Relaxed structures from a DFT study of the aqueous equilibrium [MoO2(C6H7O7)(OH)] ⇌ [MoO2(C6H6O7)(OH)]⁻ + H⁺; ligand, in any protonation state: citrate

They can include metastable forms and fragments. Learned potentials proposed many of the starting structures.

A dissolved species (6 C, 9 H, 1 Mo and 11 O atoms, charge -1, singlet), relaxed in B3LYP-D4 in a continuum of water:
27
pbc="F F F"
Mo 0.88 1.022 -3.347
O 1.095 -0.955 0.91
C -0.235 -0.408 0.886
C -1.27 -1.551 0.812
C -1.144 -2.627 1.875
O -2.11 -3.169 2.382
O 0.086 -3.011 2.208
C -0.43 0.438 2.154
C 0.549 1.582 2.34
O 0.225 2.663 2.799
O 1.82 1.348 2.02
C -0.394 0.44 -0.4
O 0.5 0.228 -1.279
O -1.357 1.22 -0.498
H -1.153 -2.066 -0.158
H -2.287 -1.142 0.852
H -0.311 -0.216 3.035
H -1.447 0.844 2.177
O 2.455 1.29 -2.73
O 0.629 -0.607 -3.814
O -0.603 2.118 -2.859
O 1.074 1.907 -5.019
H 1.403 -0.983 -0.02
H 0.752 -2.44 1.745
H 1.905 0.439 1.636
H -1.052 1.913 -1.994
H 0.418 1.723 -5.714

A dissolved species (6 C, 9 H, 1 Mo and 11 O atoms, charge -1, singlet), relaxed in B3LYP-D4 in a continuum of water:
27
pbc="F F F"
Mo -0.487 -0.062 -2.187
O -0.157 0.767 -0.299
C 0.448 -0.017 0.698
C -0.15 0.313 2.087
C -1.653 0.49 2.14
O -2.347 0.107 3.067
O -2.184 1.163 1.122
C 1.995 0.267 0.777
C 2.956 -0.763 0.213
O 3.002 -0.955 -1.101
O 3.711 -1.403 0.928
C 0.201 -1.496 0.318
O -0.165 -1.655 -0.923
O 0.378 -2.423 1.097
H 0.155 -0.442 2.82
H 0.267 1.282 2.41
H 2.154 1.219 0.251
H 2.284 0.399 1.825
O -1.258 -1.04 -3.365
O -2.696 -0.469 -1.163
O -1.255 1.633 -2.59
O 1.139 0.08 -2.722
H -2.882 0.028 -0.346
H 2.348 -0.427 -1.627
H -3.415 -0.245 -1.773
H -1.449 1.255 0.42
H -0.94 2.395 -2.075

A dissolved species with 12 outer waters (6 C, 31 H, 1 Mo and 22 O atoms, charge -1, singlet), relaxed in B3LYP-D4 in a continuum of water:
60
pbc="F F F"
Mo 0.805 -1.043 -1.076
O -0.929 -1.361 -0.206
C -1.158 -0.984 1.134
C -2.188 -1.973 1.728
C -2.896 -1.523 2.991
O -4.118 -1.464 3.062
O -2.155 -1.212 4.038
C -1.681 0.467 1.181
C -0.827 1.424 0.397
O 0.186 1.073 -0.213
O -1.222 2.668 0.391
C 0.201 -1.092 1.861
O 1.205 -1.199 1.098
O 0.261 -1.061 3.111
H -1.687 -2.931 1.941
H -2.951 -2.153 0.966
H -1.748 0.842 2.214
H -2.698 0.502 0.762
O 1.28 -2.647 -1.415
O 2.491 -0.124 -1.001
O 0.224 -0.424 -2.572
H -1.171 -1.189 3.795
H -0.66 3.208 -0.327
H 3.034 -0.159 -0.163
O 0.041 3.796 -1.471
H 0.972 3.466 -1.428
H -0.359 3.24 -2.196
O 4.051 -0.225 1.171
H 3.629 -0.138 2.065
H 4.831 0.35 1.183
O -1.006 2.066 -3.278
H -0.549 1.229 -3.057
H -1.948 1.905 -3.012
O -3.576 1.547 -2.507
H -3.78 2.073 -1.701
H -3.507 0.615 -2.183
O -4.014 3.031 -0.167
H -4.552 2.533 0.468
H -3.1 2.957 0.172
O -5.262 -0.738 0.533
H -4.931 -1.004 1.417
H -5.434 0.213 0.611
O 4.171 -0.786 -3.056
H 4.936 -0.193 -3.008
H 3.57 -0.487 -2.331
O 4.712 -3.303 -2.092
H 4.573 -2.405 -2.483
H 5.623 -3.538 -2.321
O 2.566 2.643 -1.575
H 3.271 2.981 -1.003
H 2.503 1.685 -1.359
O -3.391 -1.032 -1.559
H -2.504 -1.156 -1.16
H -4.007 -0.979 -0.794
O 2.874 -0.144 3.642
H 2.771 0.746 4.012
H 1.956 -0.482 3.536
O 4.425 -2.995 0.684
H 4.525 -3.085 -0.29
H 4.322 -2.033 0.84

A dissolved species with 12 outer waters (6 C, 31 H, 1 Mo and 22 O atoms, charge -1, singlet), relaxed in B3LYP-D4 in a continuum of water:
60
pbc="F F F"
Mo 0.502 -0.743 -0.941
O -1.006 -1.256 0.166
C -1.02 -1.061 1.56
C -1.902 -2.174 2.165
C -2.317 -2.071 3.622
O -3.462 -2.329 3.978
O -1.412 -1.749 4.522
C -1.587 0.336 1.877
C -0.912 1.449 1.122
O -0.03 1.267 0.278
O -1.342 2.645 1.424
C 0.45 -1.153 2.026
O 1.305 -1.118 1.093
O 0.735 -1.215 3.242
H -1.377 -3.137 2.051
H -2.819 -2.221 1.565
H -1.523 0.563 2.952
H -2.656 0.356 1.61
O 0.929 -2.269 -1.62
O 2.138 0.178 -1.042
O -0.396 0.042 -2.197
H -0.511 -1.532 4.097
H -0.936 3.348 0.799
H 2.544 0.655 -0.24
O 2.457 3.949 -0.268
H 1.513 4.175 -0.136
H 2.453 3.507 -1.15
O -0.643 2.842 -2.508
H -0.916 2.899 -3.454
H -0.701 1.888 -2.289
O -5.507 -2.844 2.143
H -4.791 -2.672 2.794
H -6.289 -3.034 2.681
O 2.379 1.095 3.487
H 3.151 0.993 4.064
H 1.91 0.237 3.537
O 2.16 2.492 -2.639
H 2.187 1.624 -2.181
H 1.199 2.691 -2.687
O 0.872 -4.673 2.438
H 1.253 -4.522 1.542
H -0.02 -5.009 2.271
O 0.915 -2.509 -4.48
H 0.932 -2.492 -3.503
H 0.759 -1.574 -4.725
O 3.224 1.555 0.877
H 2.89 1.399 1.792
H 2.925 2.46 0.617
O 2.08 -4.263 -0.019
H 2.109 -5.063 -0.565
H 1.675 -3.579 -0.594
O 0.408 0.329 -4.823
H 1.3 0.709 -4.785
H 0.133 0.263 -3.88
O -0.362 4.332 -0.27
H -0.531 3.898 -1.147
H -0.788 5.203 -0.306
O -1.105 2.655 -5.223
H -0.617 1.799 -5.221
H -2.007 2.43 -5.497

A dissolved species with 12 outer waters (6 C, 33 H, 1 Mo and 23 O atoms, charge -1, singlet), relaxed in B3LYP-D4 in a continuum of water:
63
pbc="F F F"
Mo -1.712 -0.558 -0.105
O -0.105 0.552 0.251
C 0.262 0.928 1.558
C 1.794 0.936 1.712
C 2.407 -0.384 1.309
O 1.926 -1.468 1.629
O 3.489 -0.275 0.568
C -0.352 2.315 1.877
C 0.305 3.453 1.128
O 1.001 4.281 1.709
O 0.144 3.569 -0.177
C -0.372 -0.102 2.529
O -1.224 -0.875 1.964
O -0.091 -0.137 3.732
H 2.242 1.74 1.116
H 2.042 1.123 2.769
H -1.42 2.277 1.617
H -0.249 2.528 2.948
O -1.519 -0.473 -1.825
O -2.701 -2.151 0.169
O -2.918 0.608 0.237
O 0.061 -2.228 -0.26
H 3.74 -1.171 0.16
H -0.433 2.912 -0.659
H -2.487 -2.792 0.918
H 0.666 -2.067 0.494
H 0.632 -2.049 -1.056
O -0.291 -4.926 0.26
H -0.116 -3.995 -0.018
H 0.564 -5.26 0.569
O -2.134 -3.913 2.06
H -1.426 -4.387 1.567
H -1.695 -3.51 2.844
O -1.015 -2.768 4.383
H -0.684 -1.856 4.227
H -0.262 -3.248 4.76
O 0.729 1.914 -4.018
H 1.288 2.489 -4.563
H 1.267 1.678 -3.223
O 2.291 6.262 0.213
H 2.032 6.134 -0.712
H 1.814 5.553 0.7
O 1.768 1 -1.696
H 1.054 0.928 -1.017
H 2.563 1.259 -1.208
O -5.446 -1.739 0.225
H -5.835 -2.623 0.295
H -4.475 -1.898 0.2
O -1.264 2.404 -2.127
H -0.624 2.478 -2.867
H -1.473 1.45 -2.108
O -0.152 -0.811 -4.247
H 0.191 0.1 -4.362
H -0.715 -0.736 -3.448
O 1.741 -1.65 -2.315
H 1.855 -0.692 -2.09
H 1.195 -1.611 -3.13
O 3.885 -2.495 -0.764
H 4.723 -2.537 -1.251
H 3.193 -2.343 -1.447
O -3.48 3.264 -0.582
H -3.43 2.376 -0.177
H -2.765 3.22 -1.245

A dissolved species with 12 outer waters (6 C, 33 H, 1 Mo and 23 O atoms, charge -1, singlet), relaxed in B3LYP-D4 in a continuum of water:
63
pbc="F F F"
Mo -1.756 -0.163 -1.226
O -0.181 0.268 -0.102
C -0.263 0.367 1.299
C 1.024 -0.142 1.955
C 1.348 -1.589 1.67
O 0.5 -2.439 1.407
O 2.629 -1.864 1.76
C -0.545 1.842 1.693
C 0.639 2.76 1.507
O 1.235 3.259 2.453
O 1.058 3.048 0.283
C -1.496 -0.458 1.746
O -2.268 -0.781 0.776
O -1.713 -0.734 2.932
H 1.88 0.474 1.647
H 0.938 -0.041 3.049
H -1.377 2.204 1.072
H -0.836 1.893 2.748
O -0.847 -0.018 -2.701
O -3.194 -1.302 -1.662
O -2.576 1.337 -1.102
O -0.713 -2.327 -1.061
H 2.819 -2.85 1.552
H 0.584 2.641 -0.495
H -3.421 -2.089 -1.086
H -0.387 -2.44 -0.144
H 0.111 -2.37 -1.606
O -0.872 5.035 -2.147
H -0.211 5.448 -1.547
H -0.497 4.143 -2.313
O 3.142 -4.333 1.193
H 4.09 -4.482 1.054
H 2.71 -4.531 0.317
O -3.841 -3.391 -0.094
H -3.262 -4.14 -0.304
H -3.684 -3.212 0.866
O 0.36 2.518 -2.251
H -0.019 1.668 -2.558
H 1.239 2.565 -2.657
O -3.528 -2.9 2.631
H -3.153 -3.65 3.118
H -2.913 -2.151 2.807
O -2.873 4.079 -0.436
H -2.19 4.475 -1.025
H -2.808 3.121 -0.62
O 1.671 -2.417 -2.442
H 1.998 -1.58 -2.025
H 1.346 -2.156 -3.335
O 1.062 5.886 -0.296
H 1.892 6.21 -0.678
H 1.249 4.963 -0.037
O 1.912 -4.816 -1.168
H 1.001 -5.089 -0.984
H 1.825 -3.965 -1.662
O 0.848 2.217 5.038
H 0.977 2.605 4.145
H 1.491 2.674 5.599
O 0.399 -1.449 -4.691
H 0.909 -0.846 -5.252
H -0.083 -0.866 -4.06
O 2.301 -0.057 -1.236
H 1.419 0.111 -0.827
H 2.901 -0.171 -0.485
